Relaxed point defects in SnSr4Se2S3 (R-3m)

Each is one defect in a periodic cell, named by the atoms that it adds and removes. Nearby atoms may have rearranged, and its site needn't be the most stable one. Unless it was free, the lattice is the bulk crystal's, which may come from another functional.

One interstitial H atom (HS21Se14Sn7Sr28, charge +1), loosely relaxed in r2SCAN:
71
Lattice="-8.6093 -7.4559 0 2.1523 -11.1838 0 0 -2.4853 17.66" pbc="T T T"
Sn -2.212 -11.172 0.004
Sn -6.48 -11.267 0.101
Sn -4.19 -7.33 0.156
Sn 2.044 -11.006 0.289
Se -2.159 -13.635 1.75
Se -6.489 -13.623 1.755
Se -4.291 -9.932 1.754
Se 0.003 -9.915 1.813
Se -6.476 -6.178 1.806
Se -2.21 -6.216 1.765
Se -0.009 -2.445 1.781
Sr -4.303 -12.411 3.636
Sr -6.457 -8.687 3.648
Sr -0.03 -4.948 3.645
Sr -6.458 -16.112 3.676
Sr -0.015 -12.421 3.659
Sr -2.167 -8.686 3.664
Sr -4.322 -4.932 3.655
S -6.466 -11.178 5.343
S -6.461 -18.627 5.352
S -4.312 -14.883 5.367
S -2.162 -11.174 5.362
S -4.31 -7.443 5.356
S -0.01 -7.437 5.353
S -2.166 -3.716 5.361
Sr -4.313 -17.387 7.094
Sr -6.468 -13.651 7.105
Sr -2.159 -13.656 7.108
Sr -4.317 -9.936 7.101
Sr -0.003 -9.933 7.097
Sr -2.157 -6.202 7.1
Sr -0.005 -2.478 7.098
S -2.158 -16.151 8.82
S -6.459 -16.149 8.82
S -4.308 -12.418 8.83
S -0.006 -12.413 8.827
S -6.469 -8.688 8.821
S -2.163 -8.695 8.819
S -0.01 -4.964 8.835
Sr -4.301 -14.913 10.537
Sr -6.46 -11.169 10.541
Sr -4.323 -7.459 10.542
Sr -0.005 -7.476 10.529
Sr -2.165 -3.712 10.539
Sr -6.466 -18.63 10.553
Sr -2.157 -11.17 10.555
S -4.303 -17.375 12.3
S -6.449 -13.678 12.269
S -2.148 -13.665 12.298
S -4.327 -9.939 12.315
S -0.003 -9.939 12.309
S -2.181 -6.232 12.259
S -0.001 -2.483 12.302
Sr -0.042 -5.052 13.879
Sr -6.455 -16.143 14.015
Sr -2.133 -16.142 14.022
Sr -4.28 -12.459 13.952
Sr 0.006 -12.428 14.039
Sr -2.17 -8.705 14.017
Sr -6.468 -8.636 13.995
Se -6.472 -11.186 15.817
Se -6.466 -18.595 15.904
Se -4.29 -14.889 15.902
Se 0.088 -14.94 15.868
H -7.974 -11.168 15.893
Se -2.191 -11.173 15.883
Se 0 -7.456 15.883
Se -4.3 -7.425 15.903
Sn 0 -9.896 17.535
Sn -4.279 -17.357 17.618
Sn -2.158 -6.108 17.6

One interstitial H atom (HS48Se32Sn16Sr64, charge -1), relaxed in r2SCAN:
161
Lattice="-17.2186 0 0 -8.6093 -14.9117 0 -8.6093 4.9706 17.66" pbc="T T T"
Sn -19.406 -11.203 0.042
Sn -15.068 -11.191 0.006
Sn -10.729 -11.203 0.041
Sn -17.228 -7.451 0.006
Sn -12.909 -7.451 0.006
Sn -15.068 -3.688 0.042
Se -23.678 -13.669 1.521
Se -19.413 -13.663 1.787
Se -15.068 -13.66 1.774
Se -10.723 -13.663 1.786
Se -21.542 -9.979 1.787
Se -8.595 -9.979 1.786
Se -17.226 -9.944 1.774
Se -12.91 -9.944 1.774
Se -19.366 -6.217 1.774
Se -15.068 -6.206 1.774
Se -10.771 -6.217 1.775
Se -6.459 -6.2 1.761
Se -17.196 -2.452 1.786
Se -12.941 -2.451 1.787
Se -8.601 -2.491 1.762
Se -4.318 -2.491 1.761
Sr -17.249 -12.428 3.629
Sr -12.888 -12.427 3.629
Sr -23.678 -8.673 3.623
Sr -19.389 -8.721 3.628
Sr -15.068 -8.697 3.624
Sr -10.748 -8.721 3.628
Sr -21.524 -4.97 3.621
Sr -8.613 -4.971 3.621
Sr -17.209 -4.944 3.628
Sr -12.928 -4.944 3.629
Sr -19.395 -1.254 3.623
Sr -10.743 -1.254 3.624
Sr -6.459 -1.24 3.621
Sr -25.673 -12.517 3.701
Sr -21.683 -12.517 3.701
Sr -15.069 -1.06 3.701
H -15.069 1.243 4.471
S -19.393 -11.194 5.366
S -15.069 -11.185 5.358
S -10.745 -11.195 5.366
S -23.677 -10.982 5.437
S -17.223 -7.454 5.357
S -12.915 -7.454 5.358
S -21.516 -7.433 5.358
S -8.622 -7.433 5.358
S -19.388 -3.747 5.358
S -15.069 -3.704 5.366
S -10.75 -3.747 5.358
S -6.46 -3.727 5.36
S -17.396 -0.1 5.435
S -12.742 -0.099 5.436
S -8.587 -0.002 5.359
S -4.331 -0.002 5.358
Sr -15.069 1.243 6.914
Sr -25.84 -9.916 7.109
Sr -21.515 -9.916 7.109
Sr -17.228 -9.944 7.086
Sr -12.909 -9.944 7.085
Sr -23.678 -6.216 7.094
Sr -19.375 -6.212 7.097
Sr -15.069 -6.204 7.086
Sr -10.762 -6.211 7.097
Sr -21.523 -2.483 7.094
Sr -17.237 -2.505 7.109
Sr -12.899 -2.505 7.108
Sr -8.614 -2.483 7.094
Sr -19.399 1.24 7.109
Sr -10.737 1.239 7.109
Sr -6.459 1.241 7.097
S -25.83 -12.425 8.803
S -21.524 -12.425 8.803
S -17.207 -12.419 8.843
S -12.93 -12.419 8.844
S -19.36 -8.689 8.844
S -15.068 -8.698 8.83
S -10.776 -8.689 8.844
S -25.823 -4.966 8.836
S -21.532 -4.966 8.836
S -17.222 -4.985 8.844
S -12.915 -4.985 8.843
S -23.678 -1.25 8.836
S -15.068 -1.243 8.803
S -23.678 -8.674 8.856
S -19.393 -1.253 8.857
S -10.743 -1.254 8.857
Sr -23.677 -11.198 10.526
Sr -17.207 0.008 10.526
Sr -12.928 0.008 10.526
Sr -27.971 -11.189 10.557
Sr -19.382 -11.189 10.557
Sr -15.068 -11.184 10.575
Sr -17.22 -7.455 10.575
Sr -12.915 -7.454 10.575
Sr -25.83 -7.449 10.569
Sr -21.524 -7.449 10.569
Sr -23.677 -3.727 10.578
Sr -19.377 -3.731 10.569
Sr -15.068 -3.715 10.557
Sr -10.759 -3.731 10.569
Sr -21.531 -0.001 10.569
Sr -8.605 -0.001 10.569
S -30.127 -9.944 12.3
S -25.821 -9.943 12.291
S -21.532 -9.943 12.291
S -17.226 -9.944 12.3
S -27.976 -6.209 12.312
S -23.677 -6.212 12.312
S -19.377 -6.21 12.311
S -15.068 -6.205 12.3
S -25.828 -2.485 12.312
S -21.525 -2.484 12.312
S -17.221 -2.477 12.291
S -12.913 -2.476 12.291
S -23.677 1.237 12.312
S -19.366 1.238 12.291
S -15.067 1.243 12.282
S -10.768 1.238 12.291
Sr -27.973 -8.705 14.034
Sr -23.677 -8.704 14.039
Sr -19.381 -8.706 14.034
Sr -15.067 -8.698 14.031
Sr -17.218 -4.959 14.034
Sr -12.918 -4.959 14.033
Sr -19.367 -1.239 14.039
Sr -15.067 -1.225 14.022
Sr -10.768 -1.239 14.039
Sr -21.514 2.482 14.034
Sr -17.206 2.477 14.022
Sr -12.93 2.477 14.022
Sr -8.621 2.482 14.034
Sr -25.827 -4.969 14.052
Sr -21.527 -4.969 14.052
Sr -23.677 -1.244 14.053
Se -25.828 -7.462 15.893
Se -21.526 -7.463 15.893
Se -30.125 -7.45 15.865
Se -17.229 -7.45 15.865
Se -27.988 -3.723 15.893
Se -23.677 -3.727 15.894
Se -19.367 -3.723 15.893
Se -15.068 -3.682 15.861
Se -25.837 0.004 15.893
Se -21.518 0.004 15.894
Se -17.225 -0.002 15.894
Se -12.912 -0.002 15.894
Se -23.677 3.718 15.865
Se -19.333 3.705 15.861
Se -15.068 3.733 15.894
Se -10.803 3.706 15.86
Sn -30.142 -9.936 17.636
Sn -17.212 -9.936 17.635
Sn -15.068 -6.222 17.635
Sn -25.845 -9.938 17.658
Sn -21.509 -9.938 17.658
Sn -17.215 -2.499 17.658
Sn -12.922 -2.499 17.658
Sn -15.068 1.243 17.656
Sn -19.382 1.256 17.658
Sn -10.754 1.256 17.658

One interstitial H atom (HS48Se32Sn16Sr64, atomic moments summing to 0.6 μB), relaxed in r2SCAN:
161
Lattice="-17.2186 0 0 -8.6093 -14.9117 0 -8.6093 4.9706 17.66" pbc="T T T"
Sn -17.218 -14.901 0.02
Sn -12.916 -14.902 0.02
Sn -19.381 -11.188 0.013
Sn -15.067 -11.182 0.009
Sn -10.754 -11.188 0.013
Sn -21.516 -7.458 0.02
Sn -17.219 -7.455 0.009
Sn -12.916 -7.455 0.009
Sn -8.618 -7.459 0.02
Sn -19.365 -3.733 0.02
Sn -15.067 -3.717 0.013
Sn -10.77 -3.732 0.02
Sn -6.458 -3.727 0.013
Se -23.673 -13.667 1.733
Se -19.402 -13.673 1.778
Se -15.067 -13.668 1.779
Se -10.733 -13.673 1.777
Se -21.543 -9.964 1.777
Se -8.592 -9.964 1.777
Se -17.224 -9.943 1.779
Se -12.91 -9.943 1.779
Se -19.372 -6.212 1.779
Se -15.067 -6.207 1.779
Se -10.763 -6.213 1.779
Se -6.458 -6.206 1.774
Se -17.209 -2.457 1.778
Se -12.926 -2.457 1.778
Se -8.605 -2.487 1.774
Se -4.311 -2.488 1.774
Sr -17.231 -12.428 3.632
Sr -12.903 -12.428 3.632
Sr -23.676 -8.683 3.635
Sr -19.38 -8.706 3.632
Sr -15.068 -8.697 3.628
Sr -10.754 -8.706 3.632
Sr -21.524 -4.969 3.635
Sr -17.216 -4.958 3.632
Sr -12.918 -4.958 3.632
Sr -8.611 -4.969 3.635
Sr -19.384 -1.249 3.635
Sr -10.75 -1.249 3.635
Sr -6.458 -1.242 3.635
Sr -25.786 -12.45 3.681
Sr -21.567 -12.45 3.682
Sr -15.067 -1.192 3.681
H -23.678 -13.668 4.084
S -19.376 -11.185 5.369
S -15.068 -11.184 5.358
S -10.759 -11.185 5.369
S -23.676 -11.086 5.409
S -17.221 -7.454 5.358
S -12.914 -7.455 5.358
S -21.52 -7.448 5.365
S -8.616 -7.448 5.365
S -19.377 -3.736 5.365
S -15.067 -3.723 5.369
S -10.759 -3.736 5.365
S -6.459 -3.727 5.364
S -17.304 -0.048 5.408
S -12.831 -0.048 5.408
S -8.601 0.001 5.365
S -4.315 0.001 5.365
Sr -15.067 1.243 7.011
Sr -25.834 -9.928 7.116
Sr -21.519 -9.928 7.117
Sr -17.22 -9.94 7.102
Sr -12.915 -9.941 7.102
Sr -23.677 -6.21 7.106
Sr -19.371 -6.213 7.103
Sr -15.067 -6.212 7.102
Sr -10.764 -6.213 7.103
Sr -21.526 -2.486 7.106
Sr -17.228 -2.495 7.116
Sr -12.907 -2.495 7.116
Sr -8.608 -2.486 7.106
Sr -19.385 1.242 7.116
Sr -10.749 1.242 7.117
Sr -6.458 1.245 7.104
S -27.985 -8.694 8.848
S -19.368 -8.694 8.847
S -15.067 -8.697 8.838
S -25.829 -4.97 8.844
S -21.523 -4.97 8.844
S -17.221 -4.975 8.847
S -12.914 -4.975 8.847
S -23.676 -1.241 8.844
S -15.067 -1.235 8.828
S -21.529 2.488 8.847
S -17.213 2.483 8.828
S -12.92 2.482 8.828
S -8.605 2.488 8.847
S -23.676 -8.688 8.855
S -19.381 -1.246 8.855
S -10.754 -1.247 8.855
Sr -27.976 -11.185 10.573
Sr -23.676 -11.191 10.566
Sr -19.375 -11.185 10.573
Sr -15.067 -11.18 10.578
Sr -25.826 -7.453 10.582
Sr -21.525 -7.453 10.582
Sr -17.216 -7.457 10.578
Sr -12.917 -7.457 10.578
Sr -23.676 -3.727 10.579
Sr -19.374 -3.726 10.582
Sr -15.067 -3.722 10.573
Sr -10.759 -3.726 10.582
Sr -21.524 -0.002 10.582
Sr -17.212 0.004 10.566
Sr -12.921 0.005 10.566
Sr -8.609 -0.002 10.582
S -30.13 -9.942 12.316
S -25.826 -9.945 12.318
S -21.524 -9.945 12.318
S -17.221 -9.941 12.316
S -27.978 -6.211 12.317
S -23.676 -6.209 12.323
S -19.372 -6.211 12.317
S -15.066 -6.209 12.316
S -25.825 -2.486 12.322
S -21.526 -2.486 12.323
S -17.215 -2.481 12.318
S -12.918 -2.481 12.318
S -23.676 1.242 12.317
S -19.366 1.245 12.318
S -15.066 1.243 12.325
S -10.766 1.245 12.318
Sr -27.977 -8.695 14.041
Sr -23.676 -8.697 14.048
Sr -19.374 -8.695 14.041
Sr -15.066 -8.698 14.044
Sr -17.223 -4.969 14.041
Sr -12.91 -4.969 14.041
Sr -19.372 -1.243 14.048
Sr -10.761 -1.243 14.048
Sr -21.524 2.481 14.041
Sr -8.608 2.481 14.041
Sr -25.828 -4.97 14.053
Sr -21.524 -4.97 14.053
Sr -23.676 -1.242 14.053
Sr -15.066 -1.244 14.053
Sr -17.22 2.487 14.053
Sr -12.913 2.487 14.053
Se -25.827 -7.457 15.905
Se -21.525 -7.457 15.905
Se -30.122 -7.449 15.883
Se -17.229 -7.45 15.883
Se -15.067 -3.752 15.914
Se -27.982 -3.725 15.905
Se -23.676 -3.727 15.907
Se -19.37 -3.725 15.905
Se -25.831 0.001 15.905
Se -21.522 0.001 15.905
Se -17.224 -0.002 15.906
Se -12.91 -0.002 15.906
Se -23.676 3.717 15.883
Se -19.393 3.741 15.914
Se -15.067 3.734 15.906
Se -10.74 3.741 15.914
Sn -15.067 -6.193 17.645
Sn -21.507 4.961 17.645
Sn -8.627 4.961 17.645
